Relaxed structures: I4/mmm In(110) on P42/mnm SnO2(100)

4 cells of In(110) on 3 of SnO2(100), with [001] along [010]; the film is strained by +2.8% and +0.7% in the plane and −2.9% along its normal. The learned potential PET-MAD placed the film on the substrate, for up to three pairs of terminations. DFT then relaxed up to 6 Å on each side of the interface, with the rest of the substrate held and the rest of the film rigid, and the same atoms of each slab alone.

The interface (In20O48Sn24), relaxed in r2SCAN+rVV10:
92
Lattice="0 4.7519 0 -9.6145 0 0 0 0 43.2" pbc="T T F"
O -6.41 1.725 6.752
O -3.206 1.725 6.752
O -0.001 1.725 6.752
Sn -8.013 2.321 7.787
Sn -4.808 2.321 7.787
Sn -1.603 2.321 7.787
O -6.41 3.425 8.646
O -3.205 3.425 8.646
O 0 3.425 8.646
O -8.013 0.973 9.304
O -4.809 0.973 9.304
O -1.604 0.973 9.304
Sn -6.411 0.005 10.188
Sn -3.206 0.005 10.188
Sn -0.001 0.005 10.188
O -8.013 3.822 11.096
O -4.809 3.822 11.096
O -1.604 3.822 11.096
O -6.41 1.451 11.648
O -3.205 1.451 11.648
O 0 1.451 11.648
Sn -8.012 2.376 12.56
Sn -4.807 2.376 12.56
Sn -1.602 2.376 12.56
O -6.41 3.3 13.484
O -3.205 3.3 13.484
O 0 3.3 13.484
O -8.012 0.923 14.013
O -4.807 0.923 14.013
O -1.602 0.923 14.013
Sn -6.41 0 14.936
Sn -3.205 0 14.936
Sn 0 0 14.936
O -8.012 3.828 15.86
O -4.807 3.828 15.86
O -1.602 3.828 15.86
O -6.41 1.452 16.389
O -3.205 1.452 16.389
O 0 1.452 16.389
Sn -8.012 2.376 17.312
Sn -4.807 2.376 17.312
Sn -1.602 2.376 17.312
O -6.41 3.3 18.236
O -3.205 3.3 18.236
O 0 3.3 18.236
O -8.012 0.923 18.765
O -4.807 0.923 18.765
O -1.602 0.923 18.765
Sn -6.41 0 19.688
Sn -3.205 0 19.688
Sn 0 0 19.688
O -8.006 3.83 20.629
O -4.813 3.83 20.629
O -1.602 3.832 20.582
O -9.585 1.43 21.161
O -6.41 1.45 21.196
O -3.234 1.43 21.161
Sn -1.602 2.36 21.966
Sn -7.989 2.401 22.111
Sn -4.83 2.401 22.111
O -3.157 3.332 22.918
O -0.048 3.333 22.918
O -6.41 3.361 23.099
O -1.602 1.054 23.538
O -8.044 1.031 23.65
O -4.774 1.032 23.65
Sn -3.181 4.739 24.331
Sn -0.023 4.739 24.331
Sn -6.409 4.748 24.699
O -8.264 3.83 25.462
O -4.554 3.829 25.463
O -1.602 4.253 25.563
In -8.86 2.854 27.29
In -3.953 2.851 27.288
In -1.598 0.853 27.44
In -6.408 1.016 27.461
In -6.403 3.289 29.506
In -8.784 0.569 29.641
In -4.021 0.568 29.638
In -1.596 3.2 29.626
In -6.393 0.594 31.853
In -1.586 0.594 31.853
In -8.797 2.97 31.853
In -3.989 2.97 31.853
In -8.797 0.588 34.123
In -3.989 0.588 34.123
In -6.393 2.964 34.123
In -1.586 2.964 34.123
In -6.393 0.592 36.413
In -1.586 0.592 36.413
In -8.797 2.968 36.413
In -3.99 2.968 36.413

The strained slab of I4/mmm In(110) alone (In20), relaxed in r2SCAN+rVV10:
20
Lattice="0 4.7519 0 -9.6145 0 0 0 0 22.4" pbc="T T F"
In -6.399 0.825 6.668
In -1.592 0.825 6.668
In -8.803 3.201 6.668
In -3.996 3.201 6.668
In -8.802 0.821 8.99
In -3.995 0.821 8.99
In -6.398 3.197 8.99
In -1.591 3.197 8.99
In -6.397 0.821 11.2
In -1.59 0.821 11.2
In -8.801 3.197 11.2
In -3.994 3.197 11.2
In -8.801 0.815 13.469
In -3.994 0.815 13.469
In -6.397 3.191 13.469
In -1.59 3.191 13.469
In -6.397 0.82 15.759
In -1.59 0.82 15.759
In -8.801 3.196 15.759
In -3.994 3.196 15.759
